Relaxed structures: Imm2 Cu2GeTe3(121) on Pnma YScO3(110)

2 cells of Cu2GeTe3(121) on 2 of YScO3(110), with [3-1-1] along [1-10]; the film is strained by +3.0% and −2.0% in the plane and −0.7% along its normal. The learned potential PET-MAD placed the film on the substrate, for up to three pairs of terminations. DFT then relaxed up to 6 Å on each side of the interface, with the rest of the substrate held and the rest of the film rigid, and the same atoms of each slab alone.

The interface (16 Cu, 8 Ge, 96 O, 32 Sc, 24 Te and 32 Y atoms), relaxed in r2SCAN+rVV10:
208
Lattice="0 9.7409 0 -10.8338 0 0 0 0 44.8" pbc="T T F"
Y -5.483 0.507 7.121
Y -0.066 0.507 7.121
O -9.964 8.279 7.208
O -4.547 8.279 7.208
O -7.563 0.289 7.288
O -2.146 0.289 7.288
O -6.138 2.626 7.622
O -0.722 2.626 7.622
Sc -7.951 2.087 8.289
Sc -2.534 2.087 8.289
Sc -10.744 6.872 8.319
Sc -5.327 6.872 8.319
O -9.735 0.922 8.878
O -4.318 0.922 8.878
Y -8.34 8.783 8.996
Y -2.923 8.783 8.996
O -8.781 3.748 9.074
O -3.364 3.748 9.074
O -6.263 5.413 9.402
O -0.846 5.413 9.402
O -9.17 6.723 9.454
O -3.753 6.723 9.454
O -6.172 8.279 9.515
O -0.755 8.279 9.515
Y -5.418 3.352 9.607
Y -0.001 3.352 9.607
O -7.097 1.365 9.946
O -1.68 1.365 9.946
Sc -8.068 5.18 10.376
Sc -2.651 5.18 10.376
Sc -5.417 0.304 10.593
Sc 0 0.304 10.593
O -9.188 8.969 11.095
O -3.771 8.969 11.095
O -10.143 2.084 11.418
O -4.726 2.084 11.418
Y -10.721 6.918 11.379
Y -5.304 6.918 11.379
O -7.08 3.736 11.597
O -1.664 3.736 11.597
O -9.735 4.944 11.707
O -4.318 4.944 11.707
O -7.421 6.603 11.902
O -2.004 6.603 11.902
Y -8.024 1.744 11.968
Y -2.607 1.744 11.968
O -6.468 9.477 12.24
O -1.051 9.477 12.24
Sc -5.417 3.511 12.797
Sc 0 3.511 12.797
Sc -8.125 8.382 12.797
Sc -2.708 8.382 12.797
O -9.809 7.305 13.377
O -4.392 7.305 13.377
O -8.827 0.429 13.69
O -3.41 0.429 13.69
Y -8.228 5.322 13.659
Y -2.811 5.322 13.659
O -6.442 2.051 13.907
O -1.025 2.051 13.907
O -9.151 3.296 14.001
O -3.734 3.296 14.001
Y -5.519 0.025 14.248
Y -0.103 0.025 14.248
O -6.119 4.917 14.218
O -0.702 4.917 14.218
O -7.1 7.782 14.53
O -1.683 7.782 14.53
Sc -8.125 1.835 15.111
Sc -2.708 1.835 15.111
Sc -5.417 6.705 15.111
Sc 0 6.705 15.111
O -9.151 5.629 15.691
O -3.734 5.629 15.691
Y -10.731 3.646 15.973
Y -5.314 3.646 15.973
O -10.132 8.494 16.004
O -4.715 8.494 16.004
O -7.1 0.374 16.221
O -1.683 0.374 16.221
O -9.809 1.619 16.315
O -4.392 1.619 16.315
O -7.423 3.241 16.532
O -2.006 3.241 16.532
Y -8.023 8.089 16.562
Y -2.606 8.089 16.562
O -6.442 6.106 16.845
O -1.025 6.106 16.845
Sc -5.417 0.159 17.425
Sc 0 0.159 17.425
Sc -8.125 5.029 17.425
Sc -2.708 5.029 17.425
O -9.809 3.952 18.005
O -4.392 3.952 18.005
Y -8.228 1.969 18.287
Y -2.811 1.969 18.287
O -8.827 6.817 18.318
O -3.41 6.817 18.318
O -6.442 8.439 18.535
O -1.025 8.439 18.535
O -9.151 9.684 18.629
O -3.734 9.684 18.629
O -6.119 1.565 18.846
O -0.702 1.565 18.846
Y -5.519 6.413 18.876
Y -0.103 6.413 18.876
O -7.1 4.43 19.159
O -1.683 4.43 19.159
Sc -5.417 3.353 19.739
Sc 0 3.353 19.739
Sc -8.125 8.223 19.739
Sc -2.708 8.223 19.739
O -9.183 2.249 20.343
O -3.77 2.254 20.303
Y -10.752 0.255 20.567
Y -5.306 0.273 20.58
O -10.112 5.118 20.633
O -4.735 5.129 20.645
O -1.571 6.792 20.787
O -7.043 6.809 20.88
O -9.765 7.996 20.954
O -4.369 8.019 20.963
O -2.048 9.648 21.128
O -7.424 9.666 21.126
Y -8.015 4.801 21.195
Y -2.591 4.833 21.177
O -1.036 2.712 21.436
O -6.526 2.753 21.409
Sc -8.153 1.67 22.017
Sc -2.706 1.696 21.963
Sc -10.798 6.526 22.155
Sc -5.327 6.535 22.17
O -9.776 0.527 22.595
O -4.495 0.789 22.646
Y -8.143 8.325 22.795
Y -2.76 8.399 22.948
O -3.429 3.474 22.963
O -1.005 4.997 23.024
O -3.482 6.293 23.02
O -6.412 4.983 23.137
O -8.906 6.232 23.057
O -8.772 3.447 23.157
Y -5.529 2.918 23.347
O -0.71 7.946 23.45
O -6.069 8.013 23.416
Y -0.166 2.949 23.526
O -1.601 1.008 23.647
O -7.072 1.062 23.786
Sc -2.578 4.852 24.239
Sc -10.771 9.631 24.226
Sc -7.976 4.925 24.287
Sc -5.368 9.609 24.339
O -9.035 8.789 24.914
O -3.527 9.208 24.872
O -10.156 1.641 25.149
O -1.66 3.363 25.142
O -4.784 2.045 25.357
Y -2.654 1.477 25.496
O -7.015 3.396 25.55
Y -8.189 1.372 25.621
Ge -8.638 7.31 26.014
Ge -5.481 3.258 26.575
Te -4.086 5.45 26.669
Te -6.663 8.753 27.022
Te -1.126 9.598 27.627
Te -7.331 5.275 28.206
Te -10.664 6.678 28.228
Cu -3.574 9.592 28.221
Cu -2.246 5.572 28.58
Te -5.129 1.748 28.738
Cu -7.426 0.646 28.863
Te -9.131 2.481 29.329
Ge -0.63 1.414 29.725
Te -3.6 7.518 29.656
Cu -9.325 5.099 29.819
Ge -5.982 6.488 30.021
Te -2.08 3.701 30.41
Cu -10.07 7.399 30.643
Te -7.674 8.52 30.616
Cu -4.387 2.793 30.931
Te -0.557 9.365 31.643
Cu -8.436 3.599 31.651
Te -6.028 4.524 31.74
Cu -2.936 8.569 31.849
Te -4.359 0.792 32.547
Te -9.776 5.663 32.547
Ge -1.294 4.637 32.864
Ge -6.711 9.507 32.864
Te -8.385 1.784 33.507
Te -2.968 6.654 33.507
Cu -10.615 0.673 33.835
Cu -5.198 5.543 33.835
Te -1.306 2.631 34.564
Te -6.723 7.501 34.564
Cu -3.78 1.757 34.895
Cu -9.197 6.628 34.895
Te -5.285 3.769 35.621
Te -10.702 8.639 35.621
Ge -7.641 2.721 35.93
Ge -2.224 7.591 35.93
Cu -2.867 3.742 36.288
Cu -0.535 4.325 36.345
Cu -8.284 8.613 36.288
Cu -5.952 9.195 36.345
Te -8.983 4.802 36.743
Te -3.566 9.673 36.743
Te -7.597 0.845 37.718
Te -2.18 5.715 37.718

The strained slab of Imm2 Cu2GeTe3(121) alone (16 Cu, 8 Ge and 24 Te atoms), relaxed in r2SCAN+rVV10:
48
Lattice="0 9.7409 0 -10.8338 0 0 0 0 25.6" pbc="T T F"
Te -2.714 3.778 7.257
Te -8.13 8.647 7.256
Te -1.253 0.791 8.158
Te -6.671 5.662 8.158
Ge -4.775 3.74 8.758
Ge -10.191 8.61 8.758
Cu -8.79 4.709 9.041
Cu -3.373 9.579 9.042
Te -5.426 1.236 9.132
Te -0.01 6.107 9.132
Cu -7.881 0.353 9.329
Cu -2.464 5.224 9.329
Te -8.931 2.509 10.203
Te -3.515 7.379 10.204
Ge -0.526 1.657 10.56
Ge -5.944 6.528 10.56
Cu -4.667 2.571 11.218
Cu -10.084 7.442 11.218
Te -2.243 3.546 11.273
Te -7.66 8.416 11.273
Te -5.968 4.541 12.272
Te -0.551 9.411 12.272
Cu -8.36 3.688 12.415
Cu -2.944 8.558 12.415
Te -4.353 0.8 13.203
Te -9.77 5.67 13.203
Ge -1.288 4.644 13.519
Ge -6.705 9.515 13.519
Te -8.378 1.791 14.162
Te -2.961 6.661 14.162
Cu -10.608 0.68 14.49
Cu -5.191 5.55 14.49
Te -1.299 2.638 15.219
Te -6.716 7.508 15.219
Cu -3.773 1.765 15.55
Cu -9.19 6.635 15.55
Te -5.279 3.776 16.276
Te -10.695 8.647 16.276
Ge -7.635 2.728 16.585
Ge -2.218 7.599 16.585
Cu -2.86 3.749 16.943
Cu -8.277 8.62 16.943
Cu -0.528 4.332 17
Cu -5.945 9.203 17
Te -8.976 4.809 17.398
Te -3.559 9.68 17.398
Te -7.591 0.852 18.374
Te -2.174 5.723 18.374

The interface (16 Cu, 8 Ge, 96 O, 32 Sc, 24 Te and 32 Y atoms), relaxed in r2SCAN+rVV10:
208
Lattice="0 9.7409 0 -10.8338 0 0 0 0 44.8" pbc="T T F"
O -10.13 5.636 6.935
O -4.713 5.636 6.935
Y -8.175 5.24 7.501
Y -2.758 5.24 7.501
O -7.39 7.277 7.466
O -1.973 7.277 7.466
O -6.933 3.228 7.645
O -1.516 3.228 7.645
Sc -5.58 6.801 8.184
Sc -0.163 6.801 8.184
Sc -8.261 2.067 8.464
Sc -2.844 2.067 8.464
O -9.495 0.5 8.684
O -4.078 0.5 8.684
O -9.041 3.787 9.154
O -3.624 3.787 9.154
Y -8.155 8.495 9.166
Y -2.738 8.495 9.166
O -6.566 5.472 9.418
O -1.149 5.472 9.418
O -9.281 6.61 9.519
O -3.864 6.61 9.519
Y -5.745 3.46 9.579
Y -0.328 3.46 9.579
O -6.051 8.318 9.68
O -0.634 8.318 9.68
O -7.02 1.438 9.887
O -1.603 1.438 9.887
Sc -10.714 0.326 10.442
Sc -5.297 0.326 10.442
Sc -8.237 5.182 10.617
Sc -2.82 5.182 10.617
O -9.135 8.982 11.177
O -3.718 8.982 11.177
O -10.085 2.133 11.334
O -4.668 2.133 11.334
Y -10.758 7.031 11.412
Y -5.341 7.031 11.412
O -7.115 3.709 11.623
O -1.698 3.709 11.623
O -9.825 5.007 11.853
O -4.408 5.007 11.853
Y -7.987 1.656 11.994
Y -2.57 1.656 11.994
O -7.456 6.596 11.961
O -2.039 6.596 11.961
O -6.439 9.485 12.244
O -1.022 9.485 12.244
Sc -5.417 3.511 12.852
Sc 0 3.511 12.852
Sc -8.125 8.382 12.852
Sc -2.708 8.382 12.852
O -9.809 7.305 13.433
O -4.392 7.305 13.433
O -8.827 0.429 13.745
O -3.41 0.429 13.745
Y -8.228 5.322 13.715
Y -2.811 5.322 13.715
O -6.442 2.051 13.962
O -1.025 2.051 13.962
O -9.151 3.296 14.056
O -3.734 3.296 14.056
Y -5.519 0.025 14.304
Y -0.103 0.025 14.304
O -6.119 4.917 14.273
O -0.702 4.917 14.273
O -7.1 7.782 14.586
O -1.683 7.782 14.586
Sc -8.125 1.835 15.166
Sc -2.708 1.835 15.166
Sc -5.417 6.705 15.166
Sc 0 6.705 15.166
O -9.151 5.629 15.746
O -3.734 5.629 15.746
Y -10.731 3.646 16.029
Y -5.314 3.646 16.029
O -10.132 8.494 16.059
O -4.715 8.494 16.059
O -7.1 0.374 16.276
O -1.683 0.374 16.276
O -9.809 1.619 16.37
O -4.392 1.619 16.37
O -7.423 3.241 16.587
O -2.006 3.241 16.587
Y -8.023 8.089 16.618
Y -2.606 8.089 16.618
O -6.442 6.106 16.9
O -1.025 6.106 16.9
Sc -5.417 0.159 17.48
Sc 0 0.159 17.48
Sc -8.125 5.029 17.48
Sc -2.708 5.029 17.48
O -9.809 3.952 18.061
O -4.392 3.952 18.061
Y -8.228 1.969 18.343
Y -2.811 1.969 18.343
O -8.827 6.817 18.373
O -3.41 6.817 18.373
O -6.442 8.439 18.59
O -1.025 8.439 18.59
O -9.151 9.684 18.684
O -3.734 9.684 18.684
O -6.119 1.565 18.901
O -0.702 1.565 18.901
Y -5.519 6.413 18.932
Y -0.103 6.413 18.932
O -7.1 4.43 19.214
O -1.683 4.43 19.214
Sc -5.417 3.353 19.794
Sc 0 3.353 19.794
Sc -8.125 8.223 19.794
Sc -2.708 8.223 19.794
O -9.177 2.213 20.43
O -3.705 2.278 20.395
Y -5.288 0.327 20.649
Y -10.663 0.333 20.675
O -10.208 5.144 20.684
O -4.731 5.122 20.689
O -7.128 6.782 20.871
O -1.688 6.761 20.89
O -9.827 8.027 21.009
O -4.404 8.018 20.988
Y -8.076 4.7 21.226
Y -2.621 4.733 21.248
O -1.93 9.608 21.236
O -7.391 9.588 21.282
O -6.464 2.703 21.423
O -0.976 2.822 21.536
Sc -2.562 1.65 22.146
Sc -5.481 6.516 22.099
Sc -0.046 6.542 22.088
Sc -8.017 1.643 22.254
O -4.29 0.617 22.681
Y -8.242 8.185 22.903
O -9.55 0.346 22.973
O -8.851 3.372 23.009
O -3.288 3.385 22.981
O -6.618 5.016 22.963
O -9.089 6.196 23
Y -2.886 8.299 22.965
O -3.77 6.272 23.148
O -1.124 5.179 23.319
Y -5.443 3.187 23.378
Y -0.102 3.225 23.633
O -0.766 7.938 23.627
O -6.146 7.976 23.552
O -1.257 1.214 23.791
O -6.754 1.482 23.866
Sc -5.429 9.74 24.243
Sc -8.25 4.954 24.327
Sc -0.003 9.604 24.404
Sc -2.969 4.817 24.455
O -3.872 8.7 24.845
O -4.837 4.564 25.02
O -9.982 4.633 25.185
O -9.507 7.953 25.241
Y -0.462 6.348 25.328
Y -4.914 6.817 25.394
O -7.309 6.264 25.57
O -2.592 6.354 25.637
Ge -8.305 7.41 26.5
Te -1.529 3.256 26.656
Ge -4.063 2.45 26.777
Te -6.586 9.197 26.953
Te -10.682 9.593 27.651
Te -5.295 4.762 27.836
Cu -2.105 8.912 28.413
Te -9.325 5.923 28.508
Cu -7.6 4.126 28.558
Cu -0.865 4.788 28.601
Te -3.788 0.935 28.965
Cu -6.082 0.021 29.346
Te -2.183 6.749 29.673
Te -7.661 1.96 29.779
Ge -10.055 0.949 29.945
Ge -4.532 5.733 30.121
Te -0.773 3.099 30.608
Te -6.292 7.734 30.778
Cu -8.688 6.779 30.876
Cu -3.007 2.051 31.077
Te -10.04 8.776 31.767
Te -4.627 3.82 31.882
Cu -1.576 7.851 31.909
Cu -7.022 3.001 31.985
Te -2.988 0.102 32.725
Te -8.405 4.973 32.725
Ge -10.757 3.947 33.041
Ge -5.34 8.817 33.041
Te -7.014 1.094 33.685
Te -1.597 5.964 33.685
Cu -3.827 4.853 34.013
Cu -9.244 9.724 34.013
Te -10.769 1.941 34.742
Te -5.352 6.811 34.742
Cu -2.409 1.067 35.073
Cu -7.826 5.938 35.073
Te -3.914 3.079 35.799
Te -9.331 7.95 35.799
Ge -6.27 2.031 36.108
Ge -0.853 6.901 36.108
Cu -1.496 3.052 36.466
Cu -9.998 3.635 36.523
Cu -6.913 7.923 36.466
Cu -4.581 8.505 36.523
Te -7.612 4.112 36.921
Te -2.195 8.983 36.921
Te -6.226 0.155 37.896
Te -0.809 5.025 37.896
